Relaxed surfaces of Rh3Ga3Ge4 (Im-3m)

Miller indices refer to the conventional cell with roughly a = 8.7 Å. A slab's termination, or an adsorbate's site, needn't be the most stable one. Unless it was free, the lattice is the bulk crystal's, which may come from another functional.

A (111) slab (30 Ga, 40 Ge and 30 Rh atoms), relaxed in r2SCAN:
100
Lattice="12.2752 0 0 6.1376 10.6307 0 0 0 26.771" pbc="T T F"
Ge 0 0 7.298
Rh 2.155 1.244 8.04
Rh 10.12 1.244 8.04
Rh 6.138 8.142 8.04
Ge 12.275 4.877 8.092
Ge 10.361 8.192 8.092
Ge 14.189 8.192 8.092
Ga 4.521 0.773 8.391
Ga 7.755 0.773 8.391
Ga 2.929 3.529 8.391
Ga 9.346 3.529 8.391
Ga 4.546 6.329 8.391
Ga 7.729 6.329 8.391
Ge 12.275 2.352 8.697
Ge 8.175 9.455 8.697
Ge 16.376 9.455 8.697
Rh 10.196 5.886 8.869
Rh 14.355 5.886 8.869
Rh 12.275 9.489 8.869
Ge 6.138 3.544 9.704
Ge 12.275 7.087 9.666
Rh 6.138 1.13 10.428
Ge 2.016 1.164 10.448
Ge 10.259 1.164 10.448
Rh 4.048 4.75 10.428
Rh 8.228 4.75 10.428
Ge 6.138 8.302 10.448
Ga 10.757 4.436 10.89
Ga 13.794 4.436 10.89
Ga 9.22 7.098 10.89
Ga 15.331 7.098 10.89
Ga 10.738 9.728 10.89
Ga 13.812 9.728 10.89
Ge 4.127 2.383 11.314
Ge 8.148 2.383 11.314
Rh 12.275 2.398 11.29
Ge 6.138 5.865 11.314
Rh 8.215 9.431 11.29
Rh 16.336 9.431 11.29
Ge 0 0 12.067
Ge 12.275 7.087 12.202
Ge 6.138 1.212 12.945
Ge 4.119 4.709 12.945
Ge 8.157 4.709 12.945
Rh 12.275 4.668 12.941
Rh 10.18 8.297 12.941
Rh 14.37 8.297 12.941
Ga 3.06 0 13.385
Ga 9.215 0 13.385
Ga 1.53 2.65 13.385
Ga 10.745 2.65 13.385
Ga 4.608 7.981 13.385
Ga 7.668 7.981 13.385
Rh 4.043 2.334 13.83
Rh 8.233 2.334 13.83
Ge 10.256 5.921 13.826
Ge 14.294 5.921 13.826
Rh 6.138 5.963 13.83
Ge 12.275 9.418 13.826
Ge 6.138 3.544 14.569
Ge 0 0 14.704
Rh 2.077 1.199 15.481
Rh 10.198 1.199 15.481
Ge 12.275 4.766 15.457
Rh 6.138 8.232 15.481
Ge 10.265 8.248 15.457
Ge 14.286 8.248 15.457
Ga 4.601 0.903 15.881
Ga 7.675 0.903 15.881
Ga 3.082 3.533 15.881
Ga 9.193 3.533 15.881
Ga 4.619 6.195 15.881
Ga 7.656 6.195 15.881
Ge 12.275 2.328 16.323
Rh 10.185 5.88 16.343
Rh 14.365 5.88 16.343
Ge 8.154 9.467 16.323
Rh 12.275 9.5 16.343
Ge 16.396 9.467 16.323
Ge 6.138 3.544 17.105
Ge 12.275 7.087 17.067
Rh 6.138 1.142 17.902
Rh 4.058 4.744 17.902
Rh 8.217 4.744 17.902
Ge 2.037 1.176 18.074
Ge 10.238 1.176 18.074
Ge 6.138 8.279 18.074
Ga 10.684 4.301 18.38
Ga 13.866 4.301 18.38
Ga 9.067 7.102 18.38
Ga 15.484 7.102 18.38
Ga 10.658 9.858 18.38
Ga 13.892 9.858 18.38
Ge 4.224 2.438 18.679
Ge 8.052 2.438 18.679
Rh 12.275 2.489 18.731
Ge 6.138 5.754 18.679
Rh 8.293 9.386 18.731
Rh 16.258 9.386 18.731
Ge 0 0 19.473

A (110) slab (24 Ga, 32 Ge and 24 Rh atoms), relaxed in r2SCAN:
80
Lattice="8.6799 0 0 0 12.2752 0 0 0 26.6152" pbc="T T F"
Ga 2.17 9.206 7.421
Ga 6.51 9.206 7.421
Rh 0 8.402 8.134
Rh 4.34 10.011 8.134
Ge 1.361 6.242 8.229
Ge 7.319 6.242 8.229
Ge 2.979 12.171 8.229
Ge 5.701 12.171 8.229
Rh 4.34 2.015 8.327
Rh 0 4.122 8.327
Ga 0 1.699 8.801
Ga 4.34 4.438 8.801
Ga 4.34 7.674 8.793
Ga 0 10.739 8.793
Ge 2.897 1.997 10.24
Ge 5.783 1.997 10.24
Ge 1.443 4.141 10.24
Ge 7.237 4.141 10.24
Rh 2.954 6.143 10.237
Rh 5.726 6.143 10.237
Rh 1.386 12.27 10.237
Rh 7.294 12.27 10.237
Ge 1.419 8.163 10.25
Ge 7.261 8.163 10.25
Ge 2.921 10.25 10.25
Ge 5.759 10.25 10.25
Ga 0 1.52 11.794
Ga 4.34 4.618 11.794
Ga 4.34 7.667 11.803
Ga 0 10.746 11.803
Ge 1.428 6.145 12.248
Ge 7.252 6.145 12.248
Ge 2.912 12.268 12.248
Ge 5.768 12.268 12.248
Rh 4.34 2.083 12.298
Rh 0 4.055 12.298
Rh 0 8.232 12.318
Rh 4.34 10.181 12.318
Ga 2.17 3.069 13.285
Ga 6.51 3.069 13.285
Ga 2.17 9.206 13.33
Ga 6.51 9.206 13.33
Rh 0 2.094 14.297
Rh 4.34 4.043 14.297
Rh 4.34 8.22 14.318
Rh 0 10.193 14.318
Ge 1.428 0.008 14.367
Ge 7.252 0.008 14.367
Ge 2.912 6.13 14.367
Ge 5.768 6.13 14.367
Ga 4.34 1.529 14.812
Ga 0 4.608 14.812
Ga 0 7.657 14.821
Ga 4.34 10.755 14.821
Rh 2.954 0.005 16.378
Rh 5.726 0.005 16.378
Ge 1.419 2.025 16.365
Ge 7.261 2.025 16.365
Ge 2.921 4.112 16.365
Ge 5.759 4.112 16.365
Rh 1.386 6.132 16.378
Rh 7.294 6.132 16.378
Ge 2.897 8.134 16.375
Ge 5.783 8.134 16.375
Ge 1.443 10.278 16.375
Ge 7.237 10.278 16.375
Ga 4.34 1.536 17.822
Ga 0 4.601 17.822
Ga 0 7.837 17.815
Ga 4.34 10.576 17.815
Rh 4.34 8.153 18.289
Rh 0 10.26 18.289
Ge 1.361 0.104 18.386
Ge 7.319 0.104 18.386
Ge 2.979 6.033 18.386
Ge 5.701 6.033 18.386
Rh 0 2.264 18.482
Rh 4.34 3.873 18.482
Ga 2.17 3.069 19.194
Ga 6.51 3.069 19.194

A (211) slab (18 Ga, 24 Ge and 18 Rh atoms), relaxed in r2SCAN:
60
Lattice="7.517 0 0 0 12.2752 0 0 0 24.9707" pbc="T T F"
Ge 2.851 0.096 7.32
Ga 0.836 9.786 7.5
Ga 3.838 4.601 8.152
Ga 3.885 7.744 8.155
Ge 5.873 10.367 8.278
Rh 5.742 6.146 8.405
Rh 3.362 10.255 8.369
Ge 5.805 1.919 8.506
Rh 3.4 2.1 8.48
Ge 0.787 6.146 8.508
Rh 1.75 4.06 9.533
Ge 6.742 4.116 9.504
Ge 6.692 8.193 9.508
Rh 1.737 8.285 9.493
Ga 1.195 1.555 9.6
Ge 4.233 12.256 9.589
Rh 6.727 12.264 9.633
Ga 1.351 10.86 9.902
Ge 5.05 6.137 10.736
Ge 2.481 6.166 10.703
Ga 3.772 9.228 10.709
Ga 3.755 3.054 10.759
Ga 6.305 1.543 11.61
Ga 6.288 10.724 11.604
Ge 0.838 4.109 11.843
Ge 0.822 8.17 11.834
Rh 0.811 0.004 11.906
Rh 5.821 4.052 11.895
Rh 5.813 8.224 11.903
Ge 3.309 0 11.968
Ge 6.714 6.138 13.003
Ge 1.668 2.028 13.127
Rh 4.202 2.086 13.076
Rh 1.694 6.134 13.065
Ge 1.684 10.243 13.136
Rh 4.21 10.189 13.068
Ga 3.718 4.595 13.36
Ga 3.735 7.689 13.366
Ge 4.973 0.001 14.235
Ga 6.268 3.084 14.212
Ga 6.251 9.185 14.262
Ge 0.024 12.246 14.268
Ga 1.155 7.553 15.069
Rh 3.295 6.149 15.338
Rh 0.756 2.078 15.438
Ga 1.311 4.582 15.371
Ge 5.79 6.157 15.382
Ge 3.281 2.021 15.467
Rh 0.769 10.128 15.477
Ge 3.331 10.219 15.462
Rh 6.622 4.037 16.491
Ge 4.218 4.218 16.465
Ge 1.719 12.267 16.463
Rh 6.66 8.158 16.601
Rh 4.28 12.267 16.566
Ge 4.15 8.046 16.693
Ga 6.184 1.537 16.819
Ga 6.137 10.669 16.816
Ga 1.67 8.627 17.471
Ge 7.172 6.041 17.65

A (321) slab (30 Ga, 40 Ge and 30 Rh atoms), relaxed in r2SCAN with the first 40 atoms held:
100
Lattice="7.517 0 0 -2.5057 18.7507 0 0 0 26.5655" pbc="T T F"
Ge 5.83 0.412 11.053
Rh 3.307 0.482 11.114
Ge 4.192 12.904 11.098
Rh -0.802 12.992 11.067
Ga 3.759 3.014 11.276
Ga 1.253 7.701 11.276
Rh 5.813 4.473 11.81
Ge 1.687 16.974 11.811
Ge 0.819 4.456 11.901
Ga 3.759 6.027 11.856
Ge -0.049 10.715 11.856
Ge 2.554 10.715 11.856
Ga -1.253 15.402 11.856
Rh 4.21 16.956 11.903
Ga 1.253 13.728 12.436
Ga -1.253 18.416 12.436
Rh 1.704 2.196 12.598
Rh 3.307 8.438 12.645
Ge 5.83 8.526 12.614
Ge 6.698 2.267 12.659
Ge -0.819 6.207 13.418
Rh 1.704 6.295 13.387
Rh 3.307 12.536 13.434
Ge 5.83 12.466 13.373
Ga 3.759 1.005 13.596
Ga 3.759 15.068 13.596
Ge 4.192 10.277 14.131
Rh -1.704 16.527 14.129
Ge 2.457 4.018 14.176
Ge 5.06 4.018 14.176
Ga 1.253 8.706 14.176
Rh -0.802 10.259 14.223
Ge 0.819 16.51 14.221
Ga 3.759 18.081 14.176
Ga 3.759 7.032 14.756
Ga 1.253 11.719 14.756
Ge 0.819 1.829 14.934
Rh 1.704 14.25 14.918
Rh 5.813 1.741 14.965
Ge -0.819 14.321 14.979
Ga 1.412 0.716 7.342
Rh 0.927 18.007 7.328
Ge 0.285 5.345 7.408
Ge 3.444 17.815 7.379
Ge 1.739 15.741 8.018
Rh 0.845 3.102 8.102
Ge 3.243 3.251 8.135
Ga 3.786 13.12 8.063
Rh 4.212 15.49 8.077
Ge 4.294 0.95 8.787
Rh 6.783 0.96 8.806
Ge 3.253 7.027 8.875
Rh 0.849 7.173 8.864
Ga 1.305 9.678 8.994
Ga -1.273 14.507 9.017
Ga 6.205 3.416 9.365
Rh 3.214 11.211 9.46
Ge 0.074 17.441 9.506
Ge 5.024 17.378 9.53
Ge 1.66 4.921 9.602
Rh 4.17 4.913 9.634
Ge 5.792 11.121 9.567
Ga 1.264 12.67 9.643
Ga 6.187 6.42 9.907
Ga 1.247 1.685 10.168
Rh -0.784 8.901 10.296
Ge 4.199 8.994 10.281
Rh 0.819 15.129 10.295
Ge 3.329 15.209 10.349
Ge 0.862 5.757 15.74
Ge -0.828 18.273 15.68
Rh 1.686 18.355 15.727
Rh 5.817 5.847 15.763
Ga 6.242 8.418 15.89
Ga 3.742 13.034 15.912
Ga 3.755 2.059 16.391
Rh 0.826 9.823 16.416
Ga -1.292 11.308 16.446
Ge 6.773 3.602 16.453
Ge 3.295 9.798 16.485
Ge 2.452 16.057 16.494
Ge 5.021 16.073 16.51
Rh 1.81 3.514 16.571
Ga 6.289 0.226 17.004
Ga 3.654 5.091 17.015
Rh 4.176 7.563 17.222
Ge 0.784 13.803 17.235
Ge 1.664 7.688 17.34
Rh -1.733 13.737 17.267
Rh -1.711 17.987 17.949
Ga 1.224 1.606 17.968
Rh 4.176 11.591 17.993
Ge 0.761 17.757 18.003
Ga -0.812 6.833 18.074
Ge 1.667 11.44 18.091
Ge 4.727 9.364 18.712
Ga 3.588 13.98 18.706
Rh 1.644 15.524 18.688
Ge -0.868 15.683 18.661
Ga -0.831 11.972 19.046
